Relaxed structures from a DFT study of interstitial Hf in HfO2 (P21/c)

They can include metastable forms, forms that only their symmetry keeps from distorting, and reference structures, such as a clean host or a free molecule. Many lattices were held, and may come from another functional. Learned potentials proposed many of the starting structures, and made any amorphous part.

A supercell with the defect (49 Hf and 96 O atoms), relaxed in r2SCAN:
145
Lattice="-4.2489 10.3633 -5.2169 4.2489 10.3633 5.2169 11.0918 -5.1816 -5.2374" pbc="T T T"
Hf 7.711 5.378 -8.945
O 6.133 6.507 -7.961
O 6.626 3.853 -7.761
O 6.644 9.019 -7.741
O 8.459 6.034 -7.05
O 8.467 0.868 -7.033
O 3.313 6.063 -6.955
O 8.454 11.129 -7.039
Hf 5.07 4.981 -6.743
Hf 5.076 10.132 -6.744
Hf 7.3 2.383 -6.322
Hf 7.3 7.547 -6.324
Hf 2.151 7.601 -6.244
O 9.037 8.609 -6.06
O 8.979 -1.708 -5.997
O 3.908 3.474 -6.037
O 9.024 3.46 -6.038
O -1.171 8.603 -6.048
O 3.902 8.642 -6.02
O 10.752 -3.958 -5.352
O 10.853 6.426 -5.351
O 10.838 1.242 -5.335
O 5.731 1.281 -5.347
O 0.604 6.425 -5.263
O 5.726 6.437 -5.341
O 0.645 11.629 -5.336
O 5.725 11.586 -5.33
O 10.854 11.583 -5.34
O 6.238 3.941 -5.127
O 1.096 9.115 -5.086
O 6.234 9.09 -5.129
O 8.045 1.738 -4.423
O 2.914 6.932 -4.364
O 8.055 6.897 -4.436
O -2.213 12.081 -4.418
O 2.939 12.118 -4.399
O 8.069 12.07 -4.441
Hf 9.767 7.996 -4.154
Hf 9.815 13.117 -4.184
Hf 4.663 13.176 -4.152
Hf 9.763 -2.343 -4.136
Hf 4.675 2.826 -4.144
Hf 9.771 2.815 -4.138
Hf -0.476 7.978 -4.114
Hf 4.666 7.978 -4.133
Hf -0.458 13.155 -4.15
Hf 6.86 0.233 -3.7
Hf 11.991 0.204 -3.725
Hf 1.747 5.397 -3.67
Hf 6.917 5.394 -3.68
Hf 12.011 5.413 -3.746
Hf 1.765 10.583 -3.698
Hf 6.865 10.573 -3.713
Hf 11.981 10.556 -3.71
Hf 6.629 15.802 -3.498
O 8.578 -0.856 -3.414
O 3.488 4.324 -3.428
O 8.648 4.321 -3.397
O -1.652 9.491 -3.421
O 3.492 9.515 -3.446
O 8.576 9.488 -3.434
O 3.508 14.722 -3.431
O 8.502 14.668 -3.416
O 10.414 1.342 -2.733
O 5.31 1.365 -2.72
O 0.175 6.517 -2.69
O 5.32 6.506 -2.729
O 10.421 6.522 -2.743
O 0.172 11.686 -2.732
O 5.307 11.7 -2.738
O 10.419 11.701 -2.739
O 5.157 16.986 -2.583
O 5.809 -1.293 -2.48
O 0.663 3.849 -2.48
O 5.821 3.859 -2.507
O 11.02 3.877 -2.475
O 0.67 9.03 -2.495
O 5.796 9.023 -2.527
O 10.872 9.039 -2.535
O 0.68 14.187 -2.525
O 5.727 14.204 -2.455
O 12.918 6.205 -1.956
O 2.473 0.839 -1.782
O 7.627 0.886 -1.802
O 2.49 6.021 -1.777
O 7.656 6.075 -1.804
O 2.496 11.221 -1.815
O 7.614 11.249 -1.825
O 2.446 16.351 -1.771
Hf 4.217 -0.196 -1.514
Hf -0.919 4.95 -1.503
Hf 4.229 4.962 -1.538
Hf 9.452 5.03 -1.489
Hf -0.901 10.145 -1.528
Hf 4.226 10.143 -1.546
Hf 9.327 10.161 -1.538
Hf -0.88 15.305 -1.541
Hf 4.169 15.336 -1.462
Hf 11.553 2.291 -1.125
Hf 1.324 2.379 -1.085
Hf 6.48 2.404 -1.092
Hf 1.314 7.55 -1.086
Hf 6.461 7.558 -1.1
Hf 11.457 7.564 -1.066
Hf 1.315 12.725 -1.106
Hf 6.439 12.737 -1.092
Hf 1.333 17.902 -1.096
O 13.383 3.268 -0.983
O 3.059 8.605 -0.86
O 3.052 3.431 -0.834
O 8.233 3.471 -0.805
O 8.136 8.686 -0.805
O 3.031 13.81 -0.81
Hf 12.593 5.112 -0.179
O 4.869 6.429 -0.137
O 4.879 11.628 -0.142
O 9.756 6.5 0.019
O 0.241 3.912 0.114
O 5.361 3.929 0.095
O 10.618 3.9 0.118
O 0.25 9.103 0.115
O 5.359 9.128 0.053
O 10.45 9.145 0.101
O 0.255 14.268 0.098
O 5.347 14.288 0.133
O 0.322 19.434 0.065
O 2.095 12.067 0.749
O 2.065 6.904 0.812
O 7.2 12.11 0.791
O 2.068 17.25 0.817
O 12.235 6.93 0.868
O 7.104 6.985 0.855
Hf 3.821 7.947 1.031
Hf 8.875 8.031 1.113
Hf 3.788 13.17 1.078
Hf 6.011 5.396 1.511
Hf 6.049 10.583 1.459
O 2.672 9.503 1.709
O 2.619 4.297 1.77
O 7.766 9.588 1.787
O 2.605 14.658 1.811
O 4.517 11.716 2.446
O 4.411 6.482 2.485
O 5.066 8.938 2.608
Hf 3.567 10.122 3.488
